Relaxed structures from a DFT study of Fe on Si's site in SiC (P63mc); 4H polytype, hexagonal (h) Si site

They can include metastable forms, forms that only their symmetry keeps from distorting, and reference structures, such as a clean host or a free molecule. Many lattices were held, and may come from another functional.

A supercell with the defect (36 C, 1 Fe and 35 Si atoms, charge +1, net moment 1 μB), relaxed in r2SCAN:
72
Lattice="9.228 0 0 4.614 7.9917 0 0 0 10.0714" pbc="T T T"
C 4.612 2.667 1.883
C 7.69 2.675 1.875
C 10.763 2.674 1.875
C 3.076 5.326 1.886
C 6.149 5.326 1.885
C 9.226 5.334 1.885
C 4.612 7.98 1.895
C 7.692 7.991 1.884
C 10.761 7.991 1.884
Si 3.081 1.756 2.531
Si 6.145 1.756 2.531
Fe 9.226 1.773 2.504
Si 4.612 4.44 2.526
Si 7.701 4.461 2.536
Si 10.752 4.46 2.535
Si 6.175 7.103 2.533
Si 9.226 7.105 2.519
Si 12.277 7.102 2.534
C 3.081 1.772 4.411
C 6.145 1.772 4.41
C 9.227 1.769 4.4
C 4.613 4.439 4.415
C 7.688 4.443 4.416
C 10.764 4.442 4.415
C 6.157 7.097 4.414
C 9.227 7.102 4.409
C 12.296 7.097 4.415
Si 1.557 2.668 5.022
Si 4.613 2.665 5.039
Si 7.669 2.669 5.022
Si 3.076 5.324 5.042
Si 6.149 5.324 5.042
Si 9.226 5.331 5.043
Si 4.612 7.964 5.025
Si 7.693 7.988 5.042
Si 10.76 7.987 5.042
C 9.227 0.004 6.912
C 4.613 2.663 6.924
C 7.691 2.661 6.911
C 10.762 2.661 6.911
C 6.151 5.328 6.927
C 9.227 5.33 6.923
C 12.303 5.328 6.927
C 7.691 7.99 6.923
C 10.763 7.99 6.923
Si 1.54 0.886 7.54
Si 7.685 0.886 7.54
Si 3.076 3.552 7.547
Si 6.15 3.552 7.547
Si 9.227 3.555 7.538
Si 4.613 0.887 7.553
Si 4.612 6.216 7.55
Si 7.69 6.216 7.554
Si 10.764 6.216 7.554
C 1.538 0.886 9.437
C 4.613 0.888 9.447
C 7.687 0.887 9.436
C 3.075 3.552 9.447
C 6.151 3.553 9.448
C 9.227 3.555 9.433
C 7.689 6.216 9.448
C 10.764 6.216 9.448
C 4.612 6.22 9.455
Si 9.226 0.016 10.047
Si 7.699 2.659 10.038
Si 10.756 2.658 10.038
Si 4.613 2.66 10.065
Si 6.155 5.331 10.068
Si 9.227 5.33 10.065
Si 12.298 5.33 10.068
Si 7.691 7.991 10.065
Si 10.762 7.991 10.065

A supercell with the defect (128 C, 1 Fe and 127 Si atoms, charge +1, net moment 1 μB), relaxed in r2SCAN:
256
Lattice="12.304 0 0 6.152 10.6556 0 0 0 20.1428" pbc="T T T"
Si 6.151 5.327 0
Si 15.377 5.329 -0.002
C 12.289 0.002 1.877
C 10.759 2.649 1.877
C 1.551 2.67 1.898
C 4.615 2.666 1.888
C 7.692 2.664 1.887
C 3.078 5.327 1.888
C 6.153 5.329 1.889
C 9.231 5.321 1.887
C 12.302 5.331 1.886
C 4.615 7.993 1.887
C 7.686 7.998 1.887
C 10.765 7.99 1.886
C 13.839 7.99 1.888
C 15.37 10.649 1.887
C 9.231 10.651 1.886
C 12.302 10.653 1.888
Si 3.095 1.755 2.536
Si 6.154 1.769 2.525
Si 9.215 1.753 2.536
Fe 12.312 1.782 2.507
Si 4.617 4.442 2.524
Si 7.691 4.44 2.523
Si 10.777 4.454 2.53
Si 13.834 4.466 2.535
Si 6.153 7.105 2.523
Si 9.231 7.106 2.522
Si 12.302 7.11 2.521
Si 15.376 7.109 2.525
Si 7.707 9.77 2.53
Si 10.771 9.763 2.521
Si 13.834 9.763 2.522
Si 16.893 9.768 2.535
C 3.088 1.775 4.417
C 6.156 1.776 4.414
C 9.226 1.776 4.417
C 12.311 1.781 4.403
C 4.617 4.442 4.414
C 7.692 4.441 4.414
C 10.767 4.449 4.412
C 13.847 4.451 4.417
C 6.154 7.106 4.413
C 9.23 7.106 4.411
C 12.306 7.106 4.413
C 15.382 7.108 4.414
C 7.697 9.765 4.412
C 10.769 9.768 4.413
C 13.844 9.769 4.413
C 16.917 9.767 4.417
Si 6.153 -0.001 5.042
Si 1.564 2.679 5.032
Si 4.623 2.667 5.043
Si 7.687 2.667 5.043
Si 10.751 2.68 5.028
Si 3.083 5.334 5.043
Si 6.154 5.329 5.041
Si 9.224 5.333 5.041
Si 12.305 5.335 5.045
Si 4.615 7.988 5.043
Si 7.692 7.986 5.041
Si 10.767 7.992 5.041
Si 13.842 7.993 5.042
Si 6.158 10.635 5.028
Si 9.235 10.653 5.046
Si 15.377 10.654 5.047
C 3.077 -0.001 6.925
C 6.152 0 6.925
C 9.227 -0.001 6.926
C 12.305 0.004 6.914
C 4.616 2.664 6.925
C 7.69 2.664 6.925
C 10.77 2.663 6.914
C 13.839 2.662 6.915
C 3.077 5.329 6.925
C 6.153 5.328 6.925
C 9.229 5.329 6.923
C 12.304 5.329 6.925
C 4.614 7.991 6.925
C 7.691 7.992 6.923
C 10.766 7.992 6.924
C 13.842 7.992 6.925
Si 1.539 0.886 7.554
Si 4.615 0.887 7.559
Si 7.688 0.887 7.559
Si 10.764 0.887 7.553
Si 3.079 3.553 7.555
Si 6.152 3.552 7.56
Si 9.225 3.553 7.554
Si 12.303 3.553 7.554
Si 4.615 6.215 7.559
Si 7.689 6.215 7.558
Si 10.765 6.216 7.558
Si 13.842 6.217 7.559
Si 6.152 8.877 7.554
Si 9.228 8.878 7.559
Si 12.303 8.879 7.559
Si 15.379 8.878 7.559
C 1.536 0.887 9.444
C 4.612 0.886 9.449
C 7.688 0.886 9.449
C 10.765 0.887 9.444
C 3.073 3.549 9.446
C 9.227 3.55 9.445
C 12.302 3.55 9.444
C 6.15 3.55 9.449
C 4.612 6.214 9.449
C 7.688 6.214 9.448
C 10.764 6.214 9.448
C 13.84 6.214 9.448
C 6.15 8.879 9.445
C 9.226 8.878 9.448
C 12.302 8.878 9.449
C 15.378 8.878 9.449
Si -0.001 0 10.071
Si 3.075 -0.001 10.072
Si 9.227 -0.001 10.072
Si 1.537 2.663 10.071
Si 4.613 2.663 10.073
Si 7.689 2.663 10.073
Si 10.766 2.663 10.071
Si 3.075 5.327 10.073
Si 6.151 5.327 10.074
Si 9.227 5.327 10.072
Si 12.303 5.327 10.072
Si 4.613 7.991 10.073
Si 7.689 7.991 10.072
Si 10.765 7.991 10.074
Si 13.841 7.991 10.074
Si 12.303 10.654 10.074
C 0 0 11.957
C 3.075 0 11.958
C 6.152 0 11.96
C 9.228 0 11.958
C 1.538 2.664 11.957
C 4.613 2.664 11.959
C 7.69 2.664 11.959
C 10.766 2.664 11.957
C 3.076 5.327 11.959
C 6.152 5.328 11.96
C 9.228 5.327 11.959
C 12.304 5.327 11.958
C 4.614 7.991 11.959
C 7.689 7.991 11.959
C 10.766 7.991 11.959
C 13.842 7.991 11.96
Si 3.077 1.776 12.588
Si 6.153 1.777 12.589
Si 9.228 1.776 12.588
Si 12.305 1.776 12.587
Si 4.615 4.44 12.59
Si 7.691 4.44 12.59
Si 10.766 4.44 12.588
Si 13.843 4.44 12.588
Si 6.153 7.104 12.59
Si 9.228 7.104 12.589
Si 12.305 7.104 12.589
Si 15.381 7.104 12.589
Si 7.691 9.768 12.588
Si 10.767 9.768 12.589
Si 13.842 9.768 12.589
Si 16.919 9.768 12.588
C 3.078 1.777 14.483
C 6.154 1.778 14.484
C 9.229 1.777 14.482
C 12.306 1.778 14.481
C 4.616 4.441 14.484
C 7.692 4.441 14.484
C 10.768 4.442 14.482
C 13.844 4.442 14.483
C 6.154 7.105 14.484
C 9.229 7.105 14.484
C 12.306 7.105 14.483
C 15.382 7.105 14.484
C 7.692 9.769 14.482
C 10.768 9.769 14.483
C 13.843 9.769 14.482
C 16.92 9.769 14.482
Si 0.001 0 15.1
Si 3.077 0 15.102
Si 6.153 0 15.104
Si 9.228 0 15.102
Si 1.539 2.665 15.101
Si 4.614 2.665 15.105
Si 7.691 2.665 15.104
Si 10.766 2.665 15.101
Si 3.077 5.328 15.105
Si 6.153 5.329 15.106
Si 9.228 5.328 15.104
Si 12.305 5.329 15.102
Si 4.615 7.992 15.104
Si 7.691 7.992 15.104
Si 10.767 7.992 15.104
Si 13.842 7.992 15.104
C 0 0 16.992
C 3.077 -0.001 16.993
C 6.152 0 16.994
C 1.538 2.664 16.992
C 4.613 2.664 16.997
C 7.69 2.664 16.996
C 10.766 2.664 16.992
C 3.076 5.327 16.997
C 6.152 5.328 16.996
C 9.228 5.328 16.996
C 12.304 5.329 16.993
C 4.614 7.992 16.996
C 7.69 7.992 16.996
C 10.766 7.992 16.994
C 13.842 7.991 16.994
C 15.378 10.654 16.992
Si 1.54 0.886 17.613
Si 4.614 0.886 17.622
Si 7.688 0.886 17.621
Si 10.762 0.885 17.611
Si 3.074 3.55 17.62
Si 6.151 3.552 17.623
Si 9.227 3.551 17.618
Si 12.303 3.554 17.613
Si 4.613 6.215 17.624
Si 7.689 6.215 17.623
Si 10.765 6.216 17.621
Si 13.841 6.216 17.622
Si 6.151 8.879 17.618
Si 9.228 8.878 17.621
Si 12.303 8.879 17.622
Si 15.378 8.878 17.621
C 1.538 0.885 19.513
C 4.611 0.886 19.519
C 7.687 0.885 19.519
C 10.759 0.883 19.508
C 3.071 3.548 19.527
C 6.15 3.55 19.521
C 9.226 3.549 19.521
C 12.302 3.552 19.513
C 4.612 6.214 19.521
C 7.688 6.214 19.522
C 10.764 6.213 19.519
C 13.839 6.214 19.519
C 6.149 8.878 19.521
C 9.225 8.878 19.519
C 12.301 8.877 19.519
C 15.377 8.877 19.519
Si 12.301 0.01 20.112
Si 4.614 2.66 20.141
Si 7.688 2.66 20.139
Si 10.772 2.656 20.112
Si 13.829 2.656 20.119
Si 9.228 5.327 20.14
Si 12.302 5.331 20.137
Si 7.69 7.992 20.14
Si 10.765 7.991 20.139
Si 13.839 7.991 20.14
Si 16.914 7.991 20.14
Si 9.23 10.652 20.137
Si 12.302 10.653 20.14
Si 15.374 10.652 20.137

A supercell with the defect (36 C, 1 Fe and 35 Si atoms, charge +1, net moment 1 μB), relaxed in HSE06 with r2SCAN's correction to the forces for the k-mesh:
72
Lattice="9.2062 0 0 4.6031 7.9728 0 0 0 10.0483" pbc="T T T"
C 4.603 2.661 1.88
C 7.663 2.678 1.866
C 10.749 2.678 1.866
C 3.07 5.313 1.884
C 6.136 5.313 1.884
C 9.206 5.322 1.884
C 4.603 7.942 1.891
C 7.675 7.972 1.881
C 10.737 7.972 1.881
Si 3.078 1.753 2.528
Si 6.133 1.753 2.528
Fe 9.209 1.767 2.495
Si 4.606 4.433 2.523
Si 7.685 4.455 2.533
Si 10.732 4.455 2.533
Si 6.168 7.084 2.531
Si 9.209 7.091 2.515
Si 12.249 7.084 2.531
C 3.082 1.773 4.402
C 6.137 1.773 4.402
C 9.212 1.769 4.406
C 4.609 4.434 4.407
C 7.678 4.437 4.409
C 10.747 4.437 4.409
C 6.151 7.085 4.407
C 9.212 7.091 4.401
C 12.274 7.085 4.407
Si 1.559 2.664 5.014
Si 4.606 2.662 5.029
Si 7.653 2.664 5.014
Si 3.072 5.314 5.034
Si 6.139 5.314 5.034
Si 9.209 5.321 5.033
Si 4.606 7.946 5.018
Si 7.68 7.972 5.032
Si 10.738 7.972 5.032
C 9.207 0.003 6.9
C 1.533 2.655 6.899
C 4.604 2.656 6.909
C 7.674 2.655 6.899
C 3.07 5.316 6.914
C 6.138 5.316 6.914
C 9.207 5.318 6.909
C 7.675 7.971 6.909
C 10.739 7.971 6.909
Si 1.536 0.881 7.525
Si 4.601 0.883 7.538
Si 7.666 0.881 7.525
Si 3.068 3.542 7.532
Si 6.134 3.542 7.532
Si 9.204 3.544 7.523
Si 4.601 6.199 7.536
Si 7.671 6.199 7.539
Si 10.738 6.199 7.539
C 1.53 0.879 9.417
C 4.597 0.881 9.427
C 7.664 0.879 9.417
C 3.063 3.54 9.426
C 6.13 3.54 9.426
C 9.2 3.542 9.412
C 4.597 6.2 9.435
C 7.666 6.197 9.428
C 10.734 6.197 9.428
Si 9.203 0.013 10.024
Si 4.6 2.653 10.043
Si 7.676 2.652 10.013
Si 10.73 2.652 10.013
Si 6.138 5.316 10.047
Si 9.203 5.316 10.044
Si 12.267 5.316 10.047
Si 7.671 7.97 10.043
Si 10.735 7.97 10.043

A supercell with the defect (36 C, 1 Fe and 35 Si atoms, charge +1, net moment 1 μB), relaxed in PBEsol with r2SCAN's correction to the forces for the k-mesh:
72
Lattice="9.2371 0 0 4.6185 7.9995 0 0 0 10.0796" pbc="T T T"
Si 12.308 5.333 -0.001
C 6.156 0 1.886
C 9.238 0.004 1.906
C 4.618 2.668 1.888
C 7.715 2.672 1.885
C 10.758 2.667 1.882
C 3.081 5.331 1.89
C 6.156 5.33 1.888
C 9.237 5.34 1.888
C 7.701 7.998 1.886
Si 3.084 1.76 2.534
Si 6.158 1.76 2.535
Fe 9.236 1.774 2.509
Si 4.62 4.446 2.53
Si 7.714 4.468 2.54
Si 10.765 4.463 2.538
Si 6.187 7.112 2.538
Si 9.24 7.115 2.523
Si 12.294 7.111 2.539
C 3.091 1.779 4.416
C 6.158 1.779 4.416
C 9.241 1.775 4.388
C 4.624 4.449 4.421
C 7.703 4.454 4.422
C 10.781 4.451 4.42
C 6.17 7.11 4.42
C 9.243 7.115 4.414
C 12.315 7.108 4.421
Si 3.086 -0.001 5.048
Si 6.156 -0.001 5.048
Si 1.56 2.673 5.025
Si 4.621 2.672 5.045
Si 7.682 2.674 5.026
Si 3.083 5.331 5.049
Si 6.159 5.333 5.049
Si 9.24 5.34 5.048
Si 4.62 7.977 5.029
C 9.238 0.004 6.918
C 4.619 2.665 6.932
C 7.702 2.663 6.918
C 10.773 2.663 6.917
C 3.079 5.332 6.936
C 6.158 5.333 6.936
C 9.238 5.335 6.93
C 7.7 7.998 6.93
C 10.775 7.998 6.931
Si 1.54 0.884 7.548
Si 7.693 0.885 7.549
Si 9.236 3.556 7.546
Si 4.617 0.885 7.562
Si 3.077 3.552 7.556
Si 6.156 3.552 7.556
Si 4.616 6.221 7.56
Si 7.696 6.22 7.562
Si 10.774 6.22 7.563
C 1.536 0.881 9.445
C 7.689 0.883 9.447
C 9.232 3.555 9.442
C 4.612 0.883 9.456
C 3.072 3.55 9.458
C 6.153 3.55 9.459
C 4.612 6.222 9.466
C 7.691 6.217 9.457
C 10.77 6.218 9.457
Si 9.234 0.017 10.061
Si 4.616 2.66 10.076
Si 7.707 2.66 10.052
Si 10.763 2.658 10.051
Si 6.159 5.334 10.078
Si 9.234 5.334 10.075
Si 7.696 7.996 10.074
Si 10.771 7.997 10.075
